Relaxed point defects in Cs2Zn3Te4 (Ibam)

Each is one defect in a periodic cell, named by the atoms that it adds and removes. Nearby atoms may have rearranged, and its site needn't be the most stable one. Unless it was free, the lattice is the bulk crystal's, which may come from another functional.

Te in place of one Cs atom (Cs11Te25Zn18, charge +2, atomic moments summing to 0.6 μB), relaxed in r2SCAN:
54
Lattice="0 12.7364 0 9.6732 6.3682 -7.7041 -9.6732 6.3682 -7.7041" pbc="T T T"
Te 1.514 17.2 -13.255
Te 1.784 11.067 -13.158
Te -1.529 20.845 -13.177
Te -1.804 14.377 -13.109
Zn 0.041 9.825 -11.653
Zn 3.207 22.067 -11.678
Zn 3.171 12.672 -11.587
Zn -0.012 15.513 -11.604
Zn 3.284 16.015 -11.573
Zn -3.277 16.1 -11.638
Zn -3.256 22.089 -11.565
Zn -3.22 12.743 -11.544
Zn -0.439 19.402 -11.36
Te -1.421 17.357 -10.156
Te 1.474 20.685 -10.154
Te -1.7 11.047 -10.107
Te 4.624 11.041 -10.058
Te 1.763 14.354 -10.071
Te 4.929 17.443 -10.104
Te -4.664 14.4 -10.018
Te -4.953 20.695 -10.029
Cs -1.721 7.904 -7.696
Cs 4.674 7.888 -7.705
Te -7.397 9.154 -7.657
Cs 1.477 11.085 -7.709
Cs 7.839 11.108 -7.704
Cs -4.569 11.361 -7.739
Cs -7.928 14.267 -7.728
Cs -1.435 14.282 -7.713
Cs 4.914 14.294 -7.702
Cs 1.735 17.523 -7.711
Cs -4.758 17.555 -7.73
Cs 8.309 17.721 -7.716
Te -4.974 7.948 -5.407
Te 4.617 11.025 -5.379
Te -4.667 14.403 -5.423
Te -1.402 4.597 -5.253
Te 4.912 4.723 -5.302
Te 1.473 7.93 -5.271
Te -1.716 11.051 -5.339
Te 1.77 14.36 -5.344
Zn -0.4 6.615 -4.03
Zn -3.262 9.351 -3.889
Zn -3.252 12.73 -3.897
Zn 3.274 3.289 -3.815
Zn -3.277 3.36 -3.795
Zn 3.204 9.314 -3.762
Zn 0.039 9.82 -3.806
Zn 3.201 12.686 -3.837
Zn -0.018 15.472 -3.802
Te -1.538 8.096 -2.278
Te 1.777 11.062 -2.293
Te -1.84 14.355 -2.322
Te 1.47 4.415 -2.119

Te in place of one Zn atom (Cs12Te25Zn17, charge +4), relaxed in r2SCAN:
54
Lattice="0 12.7364 0 9.6732 6.3682 -7.7041 -9.6732 6.3682 -7.7041" pbc="T T T"
Te 1.602 17.499 -13.228
Te -1.705 14.321 -13.132
Te -1.239 20.879 -12.955
Te 1.564 10.849 -12.931
Te 3.407 12.672 -11.915
Zn 0.082 15.724 -11.896
Zn 3.441 16.535 -11.688
Zn -3.15 16.128 -11.618
Zn 0.186 19.071 -11.566
Zn 3.213 21.729 -11.588
Zn -3.151 12.72 -11.526
Zn -3.171 22.07 -11.491
Zn -0.026 9.662 -11.105
Te 2.007 14.482 -10.362
Te 4.765 10.954 -10.2
Te -4.66 14.44 -10.158
Te -1.211 17.279 -10.158
Te -5.025 20.748 -10.101
Te -1.776 11.095 -9.861
Te 1.602 20.643 -9.902
Te 4.822 17.622 -9.764
Cs -5.112 11.275 -8.117
Cs -1.668 7.766 -7.997
Cs -8.294 7.946 -7.977
Cs -4.71 17.516 -8.012
Cs -7.846 14.266 -7.892
Cs -1.534 14.295 -7.738
Cs 8.142 17.591 -7.682
Cs 1.505 11.181 -7.627
Cs 7.981 11.165 -7.532
Cs 4.67 7.89 -7.354
Cs 1.733 17.583 -7.419
Cs 4.998 14.258 -7.346
Te -1.564 4.78 -5.524
Te -4.762 14.293 -5.51
Te 1.278 8.096 -5.352
Te -4.154 8.893 -5.361
Te 1.653 14.371 -5.385
Te 5.044 4.665 -5.271
Te 4.677 11.06 -5.331
Te -2.132 10.894 -5.202
Zn -3.224 16.06 -4.201
Zn -0.141 15.723 -3.96
Zn 3.157 3.393 -3.884
Zn -0.141 6.361 -3.913
Zn 3.146 9.317 -3.887
Zn 3.142 12.719 -3.882
Zn -0.151 9.633 -3.723
Zn -3.473 12.778 -3.744
Zn -3.259 9.398 -2.927
Te 1.314 4.685 -2.463
Te 1.625 11.064 -2.398
Te -1.978 14.498 -2.4
Te -1.432 7.905 -2.051

Te in place of one Zn atom (Cs12Te25Zn17, charge +2), relaxed in r2SCAN:
54
Lattice="0 12.7364 0 9.6732 6.3682 -7.7041 -9.6732 6.3682 -7.7041" pbc="T T T"
Te 1.482 17.507 -13.153
Te 1.661 10.845 -13.093
Te -1.752 14.378 -13.129
Te -1.411 20.782 -13.055
Zn -0.071 15.803 -11.75
Zn -3.181 12.736 -11.557
Te 3.247 12.726 -11.564
Zn -3.201 16.164 -11.587
Zn 3.221 16.401 -11.568
Zn 0.029 19.102 -11.562
Zn 3.227 21.805 -11.55
Zn -3.199 22.045 -11.526
Zn -0.071 9.664 -11.38
Te -4.64 14.425 -10.087
Te 1.651 14.619 -10.051
Te -1.406 17.423 -10.065
Te 4.787 10.815 -9.993
Te -1.743 11.094 -9.992
Te 4.962 17.504 -9.983
Te 1.479 20.704 -9.972
Te -4.986 20.768 -10.044
Cs -4.981 11.249 -7.898
Cs -7.915 14.229 -7.898
Cs -8.2 7.936 -7.814
Cs -4.687 17.55 -7.832
Cs -1.697 7.917 -7.734
Cs 7.959 11.184 -7.67
Cs -1.514 14.286 -7.67
Cs 8.148 17.553 -7.75
Cs 1.472 11.164 -7.591
Cs 4.984 14.31 -7.6
Cs 4.698 7.848 -7.511
Cs 1.75 17.606 -7.523
Te -1.478 4.725 -5.409
Te -4.879 8.287 -5.409
Te -1.805 11.061 -5.353
Te 4.695 11.08 -5.365
Te -4.704 14.352 -5.441
Te 1.768 14.398 -5.372
Te 5.036 4.679 -5.324
Te 1.418 8.053 -5.322
Zn -3.15 16.037 -4.008
Zn 3.222 3.409 -3.854
Zn 3.225 9.329 -3.855
Zn -3.255 12.736 -3.863
Zn 3.224 12.736 -3.854
Zn -0.02 15.674 -3.889
Zn -0.039 6.367 -3.85
Zn -0.027 9.79 -3.825
Zn -3.152 9.436 -3.684
Te 1.414 4.676 -2.38
Te -1.8 14.396 -2.364
Te -1.484 8.007 -2.288
Te 1.755 11.072 -2.343

Te in place of one Zn atom (Cs12Te25Zn17, charge +3, atomic moments summing to 0.6 μB), loosely relaxed in r2SCAN:
54
Lattice="0 12.7364 0 9.6732 6.3682 -7.7041 -9.6732 6.3682 -7.7041" pbc="T T T"
Te 1.556 17.514 -13.201
Te -1.742 14.357 -13.145
Te 1.693 10.931 -13.029
Te -1.346 20.812 -13.004
Zn -0.01 15.792 -11.864
Te 3.337 12.785 -11.658
Zn -3.176 12.732 -11.552
Zn -3.181 16.147 -11.609
Zn 3.325 16.489 -11.599
Zn 0.117 19.092 -11.568
Zn 3.267 21.825 -11.564
Zn -3.194 22.045 -11.505
Zn -0.021 9.687 -11.325
Te 1.748 14.607 -10.194
Te 4.848 10.861 -10.084
Te -4.665 14.438 -10.134
Te -1.311 17.352 -10.114
Te -5.024 20.749 -10.067
Te -1.737 11.099 -9.972
Te 1.552 20.705 -9.975
Te 4.888 17.595 -9.826
Cs -5.045 11.242 -8.031
Cs -1.68 7.835 -7.913
Cs -8.229 7.936 -7.87
Cs -7.851 14.258 -7.861
Cs -4.711 17.535 -7.911
Cs -1.526 14.275 -7.703
Cs 8.156 17.569 -7.661
Cs 7.97 11.148 -7.611
Cs 1.486 11.166 -7.632
Cs 4.985 14.278 -7.476
Cs 1.743 17.609 -7.481
Cs 4.672 7.894 -7.436
Te -1.507 4.757 -5.472
Te -4.723 14.324 -5.488
Te 4.675 11.067 -5.35
Te 1.715 14.389 -5.403
Te 5.03 4.671 -5.293
Te 1.336 8.065 -5.341
Te -4.508 8.527 -5.26
Te -2.098 10.844 -5.312
Zn -3.156 16.03 -4.11
Zn 3.182 3.399 -3.867
Zn -0.091 6.358 -3.868
Zn 3.164 9.33 -3.876
Zn 3.163 12.728 -3.882
Zn -0.069 15.694 -3.943
Zn -0.133 9.691 -3.806
Zn -3.384 12.713 -3.845
Zn -3.172 9.433 -3.157
Te 1.363 4.67 -2.414
Te 1.637 11.079 -2.408
Te -1.844 14.367 -2.439
Te -1.408 7.944 -2.098

Te in place of one Zn atom (Cs12Te25Zn17, charge +1, atomic moments summing to 0.6 μB), relaxed in r2SCAN:
54
Lattice="0 12.7364 0 9.6732 6.3682 -7.7041 -9.6732 6.3682 -7.7041" pbc="T T T"
Te 1.451 17.524 -13.096
Te -1.475 20.785 -13.082
Te 1.613 23.512 -13.095
Te -1.739 14.404 -13.049
Te 3.643 12.419 -11.92
Zn -3.211 12.741 -11.555
Zn -0.011 15.766 -11.576
Zn -3.224 16.191 -11.586
Zn -0.034 19.109 -11.577
Zn 3.205 16.331 -11.532
Zn 3.205 21.75 -11.533
Zn -3.234 22.039 -11.533
Zn -0.119 9.667 -11.39
Te -4.673 14.437 -10.087
Te 1.778 14.533 -10.075
Te -1.484 17.475 -10.05
Te -1.789 11.085 -9.988
Te 4.99 17.532 -10.008
Te 1.416 20.7 -9.964
Te -5.009 20.772 -10.036
Te 4.754 10.716 -9.862
Cs -4.994 11.315 -7.877
Cs -7.945 14.221 -7.902
Cs -1.472 14.334 -7.752
Cs -4.707 17.552 -7.789
Cs -1.735 7.946 -7.66
Cs -8.189 7.954 -7.714
Cs 1.484 11.195 -7.696
Cs 7.958 11.179 -7.656
Cs 4.951 14.316 -7.71
Cs 8.141 17.551 -7.729
Cs 1.697 17.581 -7.604
Cs 4.72 7.813 -7.469
Te -4.933 8.457 -5.516
Te 4.671 11.094 -5.384
Te -1.719 11.153 -5.38
Te -4.66 14.374 -5.402
Te 1.77 14.409 -5.388
Te -1.514 4.696 -5.339
Te 5.007 4.679 -5.332
Te 1.421 8.062 -5.337
Zn 3.208 3.411 -3.851
Zn -0.036 6.371 -3.857
Zn 3.208 9.359 -3.857
Zn 3.214 12.75 -3.858
Zn -0.004 15.657 -3.867
Zn -3.141 3.273 -3.839
Zn -3.157 9.491 -3.802
Zn -0.012 9.831 -3.847
Zn -3.193 12.758 -3.844
Te 1.419 4.689 -2.366
Te -1.508 8.044 -2.353
Te 1.757 11.095 -2.332
Te -1.694 14.341 -2.305

Cs in place of one Te atom (Cs13Te23Zn18, charge +1), loosely relaxed in r2SCAN:
54
Lattice="0 12.7364 0 9.6732 6.3682 -7.7041 -9.6732 6.3682 -7.7041" pbc="T T T"
Te 1.808 11.035 -13.174
Te -1.622 14.43 -13.071
Te -1.448 20.799 -13.145
Cs 2.052 18.655 -12.901
Zn 2.796 15.615 -11.781
Zn 0.03 9.908 -11.653
Zn 0.411 15.534 -11.654
Zn -3.129 12.78 -11.594
Zn -3.101 16.155 -11.621
Zn -3.227 22.131 -11.584
Zn 3.226 22.113 -11.604
Zn 3.173 12.646 -11.449
Zn -0.65 19.605 -11.031
Te 4.701 17.341 -10.261
Te -1.711 11.064 -10.09
Te -4.576 14.455 -10.074
Te -1.238 17.321 -10.121
Te -4.915 20.752 -10.073
Te 4.658 10.959 -9.993
Te 1.385 20.894 -9.953
Te 1.678 13.957 -9.741
Cs -7.933 14.517 -8.201
Cs -4.763 11.137 -7.925
Cs 7.812 11.137 -7.813
Cs -4.645 17.538 -7.819
Cs 8.051 17.567 -7.779
Cs -8.154 7.843 -7.697
Cs 4.898 14.314 -7.746
Cs 1.755 17.475 -7.722
Cs 4.719 7.857 -7.637
Cs -1.46 14.253 -7.641
Cs -1.714 7.876 -7.457
Cs 1.496 11.057 -7.404
Te -5.004 7.828 -5.386
Te -1.85 11.039 -5.365
Te 4.773 11.073 -5.371
Te -4.659 14.459 -5.429
Te -1.419 4.643 -5.281
Te 4.96 4.755 -5.316
Te 1.804 14.473 -5.319
Te 1.488 7.944 -5.22
Zn -3.375 9.281 -3.906
Zn 3.29 9.36 -3.859
Zn -0.049 9.774 -3.884
Zn -3.356 12.674 -3.859
Zn 3.299 12.779 -3.92
Zn -3.211 3.402 -3.786
Zn 3.217 3.45 -3.77
Zn -0.008 15.602 -3.773
Zn -0.035 6.313 -3.732
Te 1.747 11.157 -2.468
Te -1.549 8.065 -2.358
Te -1.825 14.299 -2.345
Te 1.421 4.643 -2.164

Cs in place of one Te atom (Cs13Te23Zn18, charge +3), loosely relaxed in r2SCAN:
54
Lattice="0 12.7364 0 9.6732 6.3682 -7.7041 -9.6732 6.3682 -7.7041" pbc="T T T"
Te 1.788 11.022 -13.281
Te -1.659 14.499 -13.158
Te -1.388 20.778 -13.178
Cs 2.236 18.107 -12.663
Zn 0.067 9.867 -11.692
Zn 3.173 12.617 -11.725
Zn -3.227 16.208 -11.669
Zn 3.154 22.062 -11.66
Zn -3.149 12.788 -11.6
Zn -3.163 22.13 -11.595
Zn -0.229 15.246 -11.201
Zn -0.594 19.553 -11.11
Zn 3.714 15.492 -10.93
Te 4.544 11.037 -10.118
Te -1.618 11.129 -10.146
Te -4.563 14.482 -10.105
Te -1.385 17.354 -10.073
Te -4.879 20.744 -10.114
Te 1.735 14.18 -9.962
Te 1.394 20.814 -10.006
Te 4.966 17.444 -9.916
Cs -4.749 11.207 -8.121
Cs -7.918 14.417 -8.123
Cs -8.186 7.796 -7.977
Cs 7.743 11.196 -7.955
Cs -4.677 17.539 -7.761
Cs 8.159 17.573 -7.722
Cs 4.653 7.923 -7.642
Cs 1.698 17.542 -7.558
Cs -1.745 7.906 -7.53
Cs 1.467 11.116 -7.536
Cs -1.508 14.272 -7.488
Cs 4.956 14.309 -7.469
Te -5.149 8.143 -5.461
Te -1.834 11.053 -5.392
Te 4.692 11.072 -5.444
Te -4.754 14.35 -5.434
Te -1.51 4.681 -5.296
Te 4.993 4.756 -5.304
Te 1.439 7.982 -5.284
Te 1.758 14.45 -5.312
Zn -3.216 9.31 -3.948
Zn 3.26 9.323 -3.898
Zn -0.025 9.794 -3.88
Zn -3.273 12.704 -3.904
Zn 3.279 12.757 -3.919
Zn -3.304 3.4 -3.839
Zn 3.22 3.436 -3.795
Zn -0.054 6.345 -3.781
Zn -0.058 15.649 -3.81
Te 1.786 11.098 -2.464
Te -1.553 8.071 -2.365
Te -1.885 14.352 -2.366
Te 1.402 4.657 -2.239

Cs in place of one Te atom (Cs13Te23Zn18, charge -1), loosely relaxed in r2SCAN:
54
Lattice="0 12.7364 0 9.6732 6.3682 -7.7041 -9.6732 6.3682 -7.7041" pbc="T T T"
Te -2.009 14.603 -13.219
Te -1.553 20.869 -13.176
Te 1.85 11.087 -13.043
Zn -0.038 16.415 -12.552
Cs 3.031 17.915 -12.572
Zn -0.476 18.729 -12.007
Zn 1.64 14.879 -11.842
Zn 0.056 9.689 -11.682
Zn -3.23 12.871 -11.6
Zn 3.284 21.97 -11.611
Zn -3.263 22.141 -11.605
Zn -3.209 16.264 -11.455
Zn 3.346 12.695 -11.378
Te 1.428 20.547 -10.346
Te -1.66 11.109 -10.22
Te 4.759 10.907 -10.053
Te -4.989 20.777 -10.087
Te -4.71 14.454 -10.003
Te -1.645 17.574 -9.866
Te 5.278 17.497 -9.807
Te 1.968 13.937 -9.491
Cs -4.691 11.18 -8.113
Cs 1.716 17.445 -7.902
Cs -8.156 7.88 -7.774
Cs 4.591 7.884 -7.757
Cs 7.8 11.296 -7.832
Cs -1.432 14.308 -7.825
Cs -8.02 14.465 -7.82
Cs -1.724 7.942 -7.7
Cs 1.477 10.821 -7.644
Cs 5.021 14.382 -7.588
Cs -4.72 17.585 -7.622
Cs 8.247 17.692 -7.508
Te -1.824 11.058 -5.414
Te 4.657 11.089 -5.359
Te -4.488 14.418 -5.403
Te 1.776 14.492 -5.35
Te -1.367 4.721 -5.333
Te 4.88 4.819 -5.282
Te 1.468 7.948 -5.285
Te -5.111 8.037 -5.329
Zn 3.229 9.34 -3.861
Zn -0.062 9.778 -3.907
Zn 3.205 12.764 -3.921
Zn -3.079 3.401 -3.825
Zn 3.173 3.473 -3.768
Zn -3.408 9.358 -3.829
Zn 0.074 15.741 -3.796
Zn -0.031 6.377 -3.735
Zn -3.062 12.731 -3.731
Te -1.521 8.093 -2.367
Te 1.713 11.108 -2.415
Te -1.623 14.425 -2.294
Te 1.467 4.763 -2.151

Cs in place of one Te atom (Cs13Te23Zn18, charge -3), loosely relaxed in r2SCAN:
54
Lattice="0 12.7364 0 9.6732 6.3682 -7.7041 -9.6732 6.3682 -7.7041" pbc="T T T"
Te -2.231 14.561 -13.124
Zn 0.152 16.197 -13.109
Te -1.606 20.882 -13.122
Te 1.896 11.184 -12.903
Zn 0.832 13.954 -12.332
Zn -0.318 18.582 -12.229
Cs 2.984 17.581 -12.016
Zn -3.331 22.268 -11.732
Zn 0.045 9.618 -11.569
Zn -3.478 12.859 -11.558
Zn 3.318 22.061 -11.564
Zn 3.493 12.959 -11.407
Zn -3.273 16.269 -11.384
Te -1.743 11.185 -10.235
Te 1.565 20.653 -10.167
Te -4.955 20.799 -10.147
Te 4.838 11.075 -10.045
Te -4.871 14.423 -9.882
Te -1.652 17.662 -9.947
Te 1.91 14.29 -9.776
Te 5.545 17.436 -9.677
Cs -7.973 7.84 -8.001
Cs -4.728 11.157 -7.913
Cs -1.416 14.364 -7.91
Cs 4.587 7.935 -7.837
Cs -1.657 7.999 -7.845
Cs 1.513 11.123 -7.836
Cs 7.789 11.341 -7.779
Cs 1.662 17.517 -7.845
Cs 4.976 14.344 -7.595
Cs -4.679 17.58 -7.61
Cs -8.001 14.384 -7.49
Cs 8.388 17.816 -7.263
Te -4.775 8.029 -5.46
Te -1.395 4.707 -5.354
Te 4.664 4.878 -5.351
Te 1.496 7.973 -5.362
Te -1.648 11.141 -5.412
Te 4.564 11.093 -5.311
Te -4.527 14.265 -5.293
Te 1.679 14.445 -5.347
Zn 0.014 9.783 -3.9
Zn 3.144 12.771 -3.871
Zn -3.119 3.37 -3.799
Zn 3.125 3.439 -3.79
Zn 0.029 6.381 -3.797
Zn 3.169 9.33 -3.8
Zn -3.222 9.353 -3.825
Zn 0.04 15.769 -3.783
Zn -2.959 12.693 -3.692
Te -1.387 8.069 -2.335
Te 1.693 11.108 -2.312
Te 1.482 4.788 -2.185
Te -1.616 14.462 -2.226

Cs in place of one Te atom (Cs13Te23Zn18, charge +2, atomic moments summing to 0.4 μB), relaxed in r2SCAN:
54
Lattice="0 12.7364 0 9.6732 6.3682 -7.7041 -9.6732 6.3682 -7.7041" pbc="T T T"
Te 1.791 11.043 -13.216
Te -1.422 20.786 -13.153
Te -1.527 14.467 -13.061
Cs 2.079 18.491 -12.91
Zn 0.06 9.879 -11.661
Zn 3.177 12.618 -11.567
Zn -3.077 12.789 -11.581
Zn -3.098 16.166 -11.635
Zn -3.188 22.129 -11.575
Zn 3.192 22.09 -11.63
Zn 0.313 15.443 -11.424
Zn 3.002 15.65 -11.285
Zn -0.604 19.584 -11.053
Te -1.644 11.079 -10.101
Te -4.551 14.468 -10.096
Te -1.256 17.325 -10.096
Te 4.726 17.377 -10.137
Te -4.898 20.752 -10.09
Te 4.614 10.99 -10.048
Te 1.425 20.841 -9.981
Te 1.697 13.943 -9.743
Cs -7.923 14.51 -8.25
Cs -4.727 11.19 -8.053
Cs -8.179 7.763 -7.893
Cs 7.764 11.152 -7.896
Cs -4.668 17.554 -7.79
Cs 8.081 17.566 -7.774
Cs 4.702 7.881 -7.636
Cs -1.486 14.245 -7.569
Cs 4.934 14.319 -7.64
Cs 1.741 17.534 -7.607
Cs -1.747 7.892 -7.458
Cs 1.477 11.049 -7.4
Te -5.179 8.038 -5.406
Te -1.871 11.029 -5.371
Te 4.777 11.069 -5.392
Te -4.727 14.408 -5.446
Te -1.463 4.654 -5.29
Te 5.013 4.769 -5.303
Te 1.801 14.475 -5.324
Te 1.466 7.948 -5.234
Zn -3.377 9.3 -3.906
Zn 3.303 9.338 -3.893
Zn -0.06 9.768 -3.888
Zn -3.362 12.683 -3.907
Zn 3.308 12.774 -3.932
Zn -3.257 3.392 -3.814
Zn 3.237 3.457 -3.79
Zn -0.035 15.608 -3.802
Zn -0.057 6.317 -3.747
Te 1.764 11.134 -2.507
Te -1.586 8.061 -2.379
Te -1.869 14.3 -2.372
Te 1.414 4.645 -2.206

Cs in place of one Te atom (Cs13Te23Zn18, charge -2, atomic moments summing to 0.4 μB), relaxed in r2SCAN:
54
Lattice="0 12.7364 0 9.6732 6.3682 -7.7041 -9.6732 6.3682 -7.7041" pbc="T T T"
Te -2.217 14.572 -13.163
Te -1.535 20.855 -13.157
Te 1.832 11.284 -12.929
Zn 0.014 16.245 -12.867
Zn 1.09 14.164 -12.257
Cs 2.965 17.615 -12.144
Zn -0.526 18.555 -12.081
Zn -3.282 22.17 -11.684
Zn 0.059 9.69 -11.612
Zn -3.393 12.835 -11.555
Zn 3.274 22.077 -11.585
Zn 3.519 12.96 -11.361
Zn -3.289 16.251 -11.389
Te 1.492 20.624 -10.264
Te -1.739 11.132 -10.203
Te 4.808 11.04 -10.056
Te -4.947 20.777 -10.117
Te -4.822 14.407 -9.921
Te -1.724 17.637 -9.862
Te 1.932 14.261 -9.705
Te 5.478 17.45 -9.709
Cs -8.02 7.876 -8.009
Cs 4.584 7.918 -7.851
Cs -4.713 11.148 -7.939
Cs -1.436 14.34 -7.876
Cs -1.666 7.996 -7.762
Cs 1.515 11.057 -7.816
Cs 7.822 11.309 -7.841
Cs 1.676 17.539 -7.816
Cs 5.003 14.334 -7.612
Cs -7.984 14.441 -7.587
Cs -4.726 17.546 -7.552
Cs 8.329 17.76 -7.374
Te -4.832 8.035 -5.443
Te 1.5 7.972 -5.365
Te -1.678 11.136 -5.412
Te -1.391 4.715 -5.341
Te 4.795 4.816 -5.341
Te 4.609 11.093 -5.343
Te -4.557 14.298 -5.307
Te 1.726 14.47 -5.341
Zn 0.008 9.784 -3.913
Zn 3.174 12.764 -3.894
Zn -3.118 3.37 -3.819
Zn 3.185 3.441 -3.774
Zn 0.019 6.396 -3.793
Zn 3.212 9.319 -3.844
Zn -3.262 9.37 -3.831
Zn 0.056 15.771 -3.79
Zn -2.99 12.7 -3.701
Te 1.735 11.085 -2.351
Te -1.411 8.086 -2.348
Te -1.622 14.457 -2.252
Te 1.503 4.798 -2.195

Zn in place of one Te atom (Cs12Te23Zn19, charge +2), relaxed in r2SCAN:
54
Lattice="0 12.7364 0 9.6732 6.3682 -7.7041 -9.6732 6.3682 -7.7041" pbc="T T T"
Te 1.775 11.111 -13.156
Te -1.691 14.408 -13.14
Te -1.35 20.719 -13.136
Zn 2.74 18.748 -11.933
Zn 0.041 9.823 -11.677
Zn -3.252 16.157 -11.671
Zn -3.166 12.693 -11.591
Zn 3.212 12.804 -11.644
Zn 3.131 16.346 -11.624
Zn -3.169 21.999 -11.583
Zn 3.203 22.181 -11.628
Zn -0.124 19.215 -11.425
Zn -0.222 15.317 -11.263
Te -1.671 11.017 -10.095
Te 4.608 11.111 -10.093
Te -4.606 14.401 -10.123
Te 1.849 14.499 -10.07
Te -1.41 17.385 -10.136
Te -4.934 20.71 -10.099
Te 1.559 20.706 -10.057
Te 4.999 17.441 -9.934
Cs -8.176 7.884 -7.863
Cs -4.925 11.166 -7.892
Cs -7.945 14.299 -7.897
Cs 7.886 11.19 -7.789
Cs 8.213 17.52 -7.761
Cs 1.466 11.182 -7.664
Cs 4.965 14.277 -7.667
Cs -4.735 17.512 -7.736
Cs -1.786 7.891 -7.641
Cs 4.721 7.897 -7.648
Cs -1.532 14.23 -7.609
Cs 1.716 17.53 -7.608
Te -1.547 4.619 -5.37
Te 5.061 4.65 -5.361
Te 1.409 7.996 -5.378
Te -5.153 8.198 -5.433
Te 4.668 11.049 -5.442
Te -1.823 11.062 -5.375
Te 1.774 14.404 -5.354
Te -4.918 14.171 -5.333
Zn -0.077 6.338 -3.869
Zn -3.323 9.332 -3.887
Zn 3.222 9.269 -3.909
Zn -0.042 9.766 -3.887
Zn 3.238 12.705 -3.891
Zn -0.015 15.654 -3.858
Zn -3.285 3.407 -3.787
Zn 3.252 3.399 -3.849
Zn -3.214 12.672 -3.792
Te 1.434 4.685 -2.359
Te -1.553 8.019 -2.407
Te 1.782 11.023 -2.407
Te -1.825 14.407 -2.359

Zn in place of one Te atom (Cs12Te23Zn19, charge +4), relaxed in r2SCAN:
54
Lattice="0 12.7364 0 9.6732 6.3682 -7.7041 -9.6732 6.3682 -7.7041" pbc="T T T"
Te 1.799 11.073 -13.294
Te -1.442 20.81 -13.175
Te -1.699 14.389 -13.143
Zn -0.173 10.092 -11.983
Zn 3.192 12.667 -11.683
Zn -3.263 16.143 -11.681
Zn -3.212 12.705 -11.596
Zn -3.268 22.05 -11.576
Zn 3.11 22.249 -11.63
Zn -0.402 19.394 -11.352
Zn -0.219 15.268 -11.277
Zn 3.583 15.666 -11.184
Zn 3.626 19.374 -11.175
Te -1.385 17.355 -10.172
Te -1.666 11.024 -10.12
Te 4.558 11.073 -10.062
Te -4.623 14.41 -10.122
Te 1.594 20.569 -10.113
Te -4.989 20.726 -10.101
Te 1.768 14.269 -10.024
Te 4.917 17.499 -9.978
Cs -8.226 7.862 -7.973
Cs -4.915 11.168 -8.026
Cs -7.983 14.285 -7.994
Cs -4.715 17.51 -7.897
Cs 7.803 11.184 -7.799
Cs 8.146 17.567 -7.834
Cs -1.757 7.843 -7.715
Cs 1.477 11.097 -7.608
Cs -1.53 14.237 -7.612
Cs 4.886 14.259 -7.517
Cs 1.662 17.489 -7.542
Cs 4.672 7.906 -7.446
Te -5.146 8.084 -5.521
Te -1.809 11.008 -5.454
Te -1.605 4.642 -5.364
Te 4.635 11.049 -5.401
Te -4.854 14.247 -5.404
Te 4.979 4.677 -5.345
Te 1.365 7.974 -5.346
Te 1.694 14.371 -5.339
Zn -3.142 9.123 -4.176
Zn 3.162 3.394 -3.855
Zn -0.118 6.322 -3.854
Zn 3.183 9.269 -3.891
Zn -0.032 9.75 -3.875
Zn -3.031 12.708 -3.941
Zn 3.184 12.705 -3.883
Zn -0.075 15.659 -3.87
Zn -3.274 3.476 -3.738
Te -1.625 8.041 -2.395
Te 1.728 11.028 -2.405
Te 1.349 4.661 -2.343
Te -1.89 14.395 -2.343

Zn in place of one Te atom (Cs12Te23Zn19, charge -2), relaxed in r2SCAN:
54
Lattice="0 12.7364 0 9.6732 6.3682 -7.7041 -9.6732 6.3682 -7.7041" pbc="T T T"
Te -2.037 14.237 -13.094
Te -1.636 21.003 -13.12
Te 1.823 11.059 -13.017
Zn 1.482 17.478 -12.849
Zn 0.063 15.674 -12.064
Zn 3.359 16.261 -11.996
Zn 0.095 19.224 -12.01
Zn -0.066 9.842 -11.559
Zn -3.46 12.671 -11.558
Zn -3.407 22.137 -11.558
Zn 3.338 12.757 -11.514
Zn -3.186 16.101 -11.508
Zn 3.273 22.08 -11.476
Te 1.823 14.411 -10.182
Te -1.421 17.533 -10.233
Te -1.878 11.083 -10.041
Te 4.797 11.077 -9.987
Te -4.759 14.377 -9.953
Te 5.134 17.37 -10.027
Te -5.083 20.769 -10.008
Te 1.413 20.892 -10.049
Cs 1.719 17.533 -8.01
Cs -1.426 14.371 -7.927
Cs -1.674 7.901 -7.808
Cs 4.645 7.876 -7.797
Cs 1.506 11.239 -7.754
Cs -4.645 17.496 -7.758
Cs 4.914 14.296 -7.734
Cs 8.193 17.623 -7.719
Cs -4.922 11.147 -7.57
Cs -7.954 14.306 -7.566
Cs -8.108 7.955 -7.384
Cs 7.981 11.191 -7.327
Te -1.372 4.675 -5.362
Te -4.71 7.807 -5.403
Te -1.703 11.079 -5.358
Te 1.702 14.373 -5.36
Te 4.694 4.712 -5.342
Te 1.466 7.986 -5.318
Te 4.628 11.025 -5.317
Te -4.619 14.399 -5.281
Zn -3.171 9.268 -3.854
Zn -3.147 3.425 -3.821
Zn 3.073 3.391 -3.757
Zn 0.014 6.335 -3.778
Zn 3.195 9.3 -3.787
Zn 0.012 9.759 -3.828
Zn -3.137 12.719 -3.768
Zn 3.177 12.721 -3.848
Zn 0.007 15.669 -3.806
Te -1.414 8.007 -2.287
Te 1.739 11.077 -2.289
Te -1.716 14.427 -2.262
Te 1.388 4.674 -2.16
